Relaxed structures: monolayer GaS on Ta(100)

The learned potential PET-MAD placed the sheet on the contact. DFT then relaxed the sheet and the contact's outer planes.

The sheet on a slab of the contact (Ga24S24Ta60), relaxed in r2SCAN+rVV10:
108
Lattice="-10.7278 0 0 3.5759 -12.3874 0 0 0 27.4902" pbc="T T F"
Ta -3.874 -11.355 7.031
Ta -0.596 -10.323 7.031
Ta 2.682 -9.29 7.031
Ta -4.768 -8.258 7.031
Ta -1.49 -7.226 7.031
Ta 1.788 -6.194 7.031
Ta -5.662 -5.161 7.031
Ta -2.384 -4.129 7.031
Ta 0.894 -3.097 7.031
Ta -6.556 -2.065 7.031
Ta -3.278 -1.032 7.031
Ta 0 0 7.031
Ta 1.49 -11.355 8.443
Ta -5.96 -10.323 8.443
Ta -2.682 -9.29 8.443
Ta 0.596 -8.258 8.443
Ta -6.854 -7.226 8.443
Ta -3.576 -6.194 8.443
Ta -0.298 -5.161 8.443
Ta -7.748 -4.129 8.443
Ta -4.47 -3.097 8.443
Ta -1.192 -2.065 8.443
Ta -8.642 -1.032 8.443
Ta -5.364 0 8.443
Ta -3.874 -11.355 10.102
Ta -0.596 -10.323 10.102
Ta 2.682 -9.29 10.102
Ta -4.768 -8.258 10.102
Ta -1.49 -7.226 10.102
Ta 1.788 -6.194 10.102
Ta -5.662 -5.161 10.102
Ta -2.384 -4.129 10.102
Ta 0.894 -3.097 10.102
Ta -6.556 -2.065 10.102
Ta -3.278 -1.032 10.102
Ta 0 0 10.102
Ta -3.582 -6.195 11.615
Ta -5.961 -10.331 11.681
Ta -7.748 -4.109 11.738
Ta -1.792 -12.385 11.763
Ta 1.504 -11.354 11.789
Ta -2.69 -9.299 11.799
Ta 0.597 -8.266 11.765
Ta -6.83 -7.224 11.788
Ta -0.309 -5.163 11.783
Ta -4.465 -3.077 11.767
Ta -1.189 -2.068 11.753
Ta -8.638 -1.056 11.774
Ta -8.875 -6.205 13.24
Ta 0.888 -3.145 13.232
Ta -3.303 -1.015 13.204
Ta -10.712 -0.024 13.249
Ta -1.465 -7.239 13.266
Ta -5.665 -5.067 13.276
Ta -2.411 -4.127 13.251
Ta -3.804 -11.448 13.399
Ta -0.57 -10.328 13.418
Ta -4.732 -8.282 13.378
Ta -6.536 -2.051 13.361
Ta 2.611 -9.203 13.469
S -3.609 -6.189 14.124
S -5.972 -10.35 14.24
S -2.167 -10.328 15.4
S 1.078 -10.069 15.377
S -8.176 -7.13 15.394
S -7.392 -0.816 15.463
S -5.874 -3.985 15.648
S -9.523 -3.837 15.706
S -3.851 -0.881 15.717
S -0.247 -0.541 15.749
S -0.943 -6.946 15.811
S -2.249 -3.848 15.814
Ga -4.262 -8.518 16.267
Ga -2.131 -12.204 16.705
Ga 1.471 -11.954 16.685
Ga -0.576 -9.057 16.723
Ga -7.633 -2.827 16.7
Ga 1.053 -6.061 16.784
Ga -4.107 -2.921 16.837
Ga -0.512 -2.605 16.766
Ga -5.791 -10.592 16.88
Ga -6.817 -8.227 16.96
Ga -2.75 -5.942 17.042
Ga -5.282 -6.17 17.104
Ga -5.863 -11.761 19.048
Ga -4.1 -8.664 18.975
Ga -2.257 -11.957 19.109
Ga 1.35 -11.876 19.121
Ga -0.522 -8.883 19.182
Ga -7.633 -8.637 19.232
Ga 1.285 -5.798 19.245
Ga -7.627 -2.637 19.16
Ga -0.526 -2.59 19.193
Ga -4.078 -2.661 19.28
Ga -2.27 -5.741 19.398
Ga -5.817 -5.644 19.437
S -2.362 -9.881 20.11
S -7.685 -0.538 20.105
S 1.32 -9.836 20.196
S -5.825 -9.735 20.236
S -9.452 -3.661 20.168
S -4.013 -0.53 20.199
S -0.438 -0.503 20.18
S -0.459 -6.855 20.342
S -2.252 -3.604 20.364
S -5.891 -3.525 20.42
S -4.043 -6.777 20.486
S -7.684 -6.635 20.468

The sheet on a slab of the contact (Ga24S24Ta72), relaxed in r2SCAN+rVV10:
120
Lattice="-10.7278 0 0 3.5759 -12.3874 0 0 0 29.1505" pbc="T T F"
Ta 1.49 -11.355 7.039
Ta -5.96 -10.323 7.039
Ta -2.682 -9.29 7.039
Ta 0.596 -8.258 7.039
Ta -6.854 -7.226 7.039
Ta -3.576 -6.194 7.039
Ta -0.298 -5.161 7.039
Ta -7.748 -4.129 7.039
Ta -4.47 -3.097 7.039
Ta -1.192 -2.065 7.039
Ta -8.642 -1.032 7.039
Ta -5.364 0 7.039
Ta -3.874 -11.355 8.459
Ta -0.596 -10.323 8.459
Ta 2.682 -9.29 8.459
Ta -4.768 -8.258 8.459
Ta -1.49 -7.226 8.459
Ta 1.788 -6.194 8.459
Ta -5.662 -5.161 8.459
Ta -2.384 -4.129 8.459
Ta 0.894 -3.097 8.459
Ta -6.556 -2.065 8.459
Ta -3.278 -1.032 8.459
Ta 0 0 8.459
Ta 1.49 -11.355 10.086
Ta -5.96 -10.323 10.086
Ta -2.682 -9.29 10.086
Ta 0.596 -8.258 10.086
Ta -6.854 -7.226 10.086
Ta -3.576 -6.194 10.086
Ta -0.298 -5.161 10.086
Ta -7.748 -4.129 10.086
Ta -4.47 -3.097 10.086
Ta -1.192 -2.065 10.086
Ta -8.642 -1.032 10.086
Ta -5.364 0 10.086
Ta -3.874 -11.355 11.783
Ta -0.596 -10.323 11.783
Ta 2.682 -9.29 11.783
Ta -4.768 -8.258 11.783
Ta -1.49 -7.226 11.783
Ta 1.788 -6.194 11.783
Ta -5.662 -5.161 11.783
Ta -2.384 -4.129 11.783
Ta 0.894 -3.097 11.783
Ta -6.556 -2.065 11.783
Ta -3.278 -1.032 11.783
Ta 0 0 11.783
Ta -5.957 -10.329 13.338
Ta -3.579 -6.193 13.264
Ta -1.788 -12.381 13.405
Ta 1.499 -11.357 13.416
Ta -2.683 -9.302 13.429
Ta 0.601 -8.261 13.412
Ta -6.838 -7.227 13.421
Ta -0.301 -5.165 13.415
Ta -7.744 -4.11 13.395
Ta -4.468 -3.085 13.401
Ta -1.197 -2.077 13.403
Ta -8.637 -1.048 13.411
Ta -3.309 -1.041 14.843
Ta -1.48 -7.227 14.909
Ta -8.873 -6.2 14.89
Ta -5.652 -5.105 14.924
Ta -2.409 -4.148 14.908
Ta 0.883 -3.132 14.873
Ta -6.541 -2.03 14.95
Ta -10.719 -0.019 14.898
Ta -0.572 -10.334 15.049
Ta -4.733 -8.29 15.043
Ta -3.804 -11.395 15.053
Ta 2.596 -9.248 15.091
S -3.612 -6.204 15.784
S -5.993 -10.349 15.929
S -2.175 -10.396 17.026
S 1.075 -10.131 17.008
S -8.173 -7.224 17.014
S -7.385 -0.899 17.108
S -5.832 -4.119 17.349
S -9.483 -3.915 17.329
S -0.924 -6.996 17.445
S -3.853 -0.961 17.353
S -0.235 -0.614 17.379
S -2.22 -3.915 17.471
Ga -4.21 -8.434 17.935
Ga -2.12 -12.269 18.333
Ga 1.472 -12.028 18.294
Ga -7.596 -2.903 18.343
Ga -0.576 -9.11 18.35
Ga 1.083 -6.135 18.424
Ga -0.474 -2.683 18.394
Ga -5.827 -10.539 18.497
Ga -4.07 -2.988 18.502
Ga -6.752 -8.156 18.624
Ga -2.726 -6.023 18.711
Ga -5.279 -6.103 18.796
Ga -5.778 -11.793 20.636
Ga -4.047 -8.714 20.632
Ga -2.199 -12.006 20.739
Ga 1.397 -11.93 20.727
Ga -0.48 -8.929 20.808
Ga -7.572 -2.699 20.802
Ga -0.465 -2.648 20.819
Ga -7.568 -8.685 20.875
Ga 1.339 -5.849 20.887
Ga -4.028 -2.713 20.939
Ga -2.221 -5.799 21.059
Ga -5.753 -5.685 21.146
S -7.635 -0.586 21.723
S -2.306 -9.936 21.756
S 1.375 -9.887 21.801
S -9.4 -3.714 21.815
S -3.955 -0.573 21.834
S -0.365 -0.538 21.755
S -5.775 -9.796 21.877
S -0.403 -6.911 21.987
S -2.191 -3.652 22.006
S -7.637 -6.691 22.126
S -5.841 -3.557 22.097
S -3.985 -6.836 22.166
